Relaxed crystal structures

Ti4In2CN (P-3m1), relaxed in PBEsol:
{"group": "P-3m1", "cell": {"a": 3.092, "c": 13.879}, "sites": [["Ti", "2d", "1/3", "2/3", 0.0798], ["Ti", "2d", "1/3", "2/3", 0.4231], ["In", "2d", "1/3", "2/3", 0.7479], ["C", "1a", 0, 0, 0], ["N", "1b", 0, 0, 0.5]]}

ZrTiInC (P63mc), relaxed in PBEsol:
{"group": "P6_3mc", "cell": {"a": 3.223, "c": 14.503}, "sites": [["Ti", "2b", "1/3", "2/3", 0.0722], ["Zr", "2b", "1/3", "2/3", 0.4112], ["In", "2b", "1/3", "2/3", 0.7361], ["C", "2a", 0, 0, 0.0004]]}

Ti3C2Cl2 (R-3m), relaxed in r2SCAN:
{"group": "R-3m", "cell": {"a": 3.183, "c": 34.202}, "sites": [["Ti", "3a", 0, 0, 0], ["Ti", "6c", 0, 0, 0.4003], ["C", "6c", 0, 0, 0.2963], ["Cl", "6c", 0, 0, 0.1166]]}

Ti4In2B2C (R-3m), relaxed in r2SCAN:
{"group": "R-3m", "cell": {"a": 3.098, "c": 44.908}, "sites": [["Ti", "6c", 0, 0, 0.3583], ["Ti", "6c", 0, 0, 0.4661], ["In", "6c", 0, 0, 0.2542], ["B", "6c", 0, 0, 0.1664], ["C", "3a", 0, 0, 0]]}

Ti2Ag5C (P-3m1), relaxed in r2SCAN:
{"group": "P-3m1", "cell": {"a": 3.01, "c": 16.199}, "sites": [["Ti", "2d", "1/3", "2/3", 0.0715], ["Ag", "2d", "1/3", "2/3", 0.785], ["Ag", "2d", "1/3", "2/3", 0.359], ["Ag", "1b", 0, 0, 0.5], ["C", "1a", 0, 0, 0]]}

Ti2Ag3CO2 (R-3m), relaxed in PBEsol:
{"group": "R-3m", "cell": {"a": 2.951, "c": 40.59}, "sites": [["Ti", "6c", 0, 0, 0.3642], ["O", "6c", 0, 0, 0.2763], ["Ag", "6c", 0, 0, 0.1114], ["Ag", "3b", 0, 0, 0.5], ["C", "3a", 0, 0, 0]]}
